Relaxed structures: Al0.1875Ga0.8125As/Al0.5Ga0.5As on GaAs(001)

Each layer is strained to the substrate's lattice, and an alloy is one quasirandom cell.

A superlattice of the two layers (Al16As48Ga32), relaxed in r2SCAN:
96
Lattice="7.9917 0 0 0 7.9917 0 0 0 33.9593" pbc="T T T"
Ga 3.997 0 0.706
Al 7.99 0.001 0.703
Ga 3.997 3.996 0.705
Ga 7.991 3.996 0.703
As 5.995 0 2.118
As 1.999 3.997 2.118
As 5.993 3.996 2.119
As 1.997 7.991 2.116
Ga 2 1.997 3.532
Ga 5.992 1.998 3.533
Ga 2 5.994 3.533
Ga 5.992 5.994 3.533
As 0 1.998 4.949
As 0 5.994 4.949
As 3.996 1.999 4.95
As 3.996 5.993 4.95
Al 0 0 6.357
Ga 3.996 0 6.366
Al 0 3.996 6.357
Ga 3.996 3.996 6.366
As 1.995 0 7.776
As 5.997 0 7.776
As 1.996 3.996 7.775
As 5.996 3.996 7.775
Ga 2.001 1.999 9.192
Ga 5.991 1.999 9.192
Ga 2.001 5.992 9.192
Ga 5.991 5.992 9.192
As 0 1.996 10.606
As 3.996 1.997 10.609
As 0 5.996 10.606
As 3.996 5.994 10.609
Al 0 0 12.019
Ga 3.996 0 12.025
Ga 0 3.996 12.018
Ga 3.996 3.996 12.021
As 1.996 0 13.435
As 5.996 0 13.434
As 1.999 3.996 13.433
As 5.993 3.996 13.433
Ga 1.999 1.999 14.85
Ga 5.992 1.999 14.848
Ga 1.999 5.992 14.848
Ga 5.993 5.992 14.848
As 3.997 1.999 16.264
As 7.99 1.996 16.263
As 0 5.996 16.261
As 3.996 5.993 16.263
Ga 0 3.997 17.672
Ga 3.996 3.998 17.677
Al 0.001 7.99 17.676
Ga 3.997 7.991 17.677
As 1.997 0 19.093
As 5.996 0.003 19.093
As 1.997 3.995 19.093
As 5.994 3.993 19.093
Al 1.999 1.998 20.506
Al 5.992 1.998 20.512
Al 1.999 5.993 20.502
Ga 5.991 5.992 20.506
As 0.001 1.997 21.923
As 3.995 1.996 21.925
As 0.002 5.995 21.922
As 3.993 5.996 21.924
Al 3.997 -0.001 23.344
Al 0 3.997 23.335
Ga 3.997 3.998 23.342
Al -0.001 7.99 23.34
As 1.997 0.001 24.754
As 5.994 0 24.755
As 1.996 3.994 24.754
As 5.996 3.996 24.754
Al 1.998 1.999 26.171
Ga 5.992 1.999 26.174
Ga 1.999 5.992 26.171
Ga 5.993 5.992 26.172
As 0.001 1.997 27.586
As 3.994 1.998 27.586
As 0 5.995 27.587
As 3.996 5.994 27.587
Ga 3.998 -0.001 29.003
Al 7.991 0 29.001
Ga 3.998 3.997 29.001
Ga 7.99 3.997 28.999
As 1.995 0.001 30.418
As 5.996 0.001 30.42
As 1.999 3.995 30.418
As 5.993 3.994 30.419
Al 1.999 1.999 31.831
Al 5.993 1.998 31.836
Al 1.998 5.993 31.827
Ga 5.992 5.992 31.833
As 0.001 1.996 33.246
As 3.995 1.999 33.246
As 0.003 5.996 33.247
As 3.993 5.993 33.247
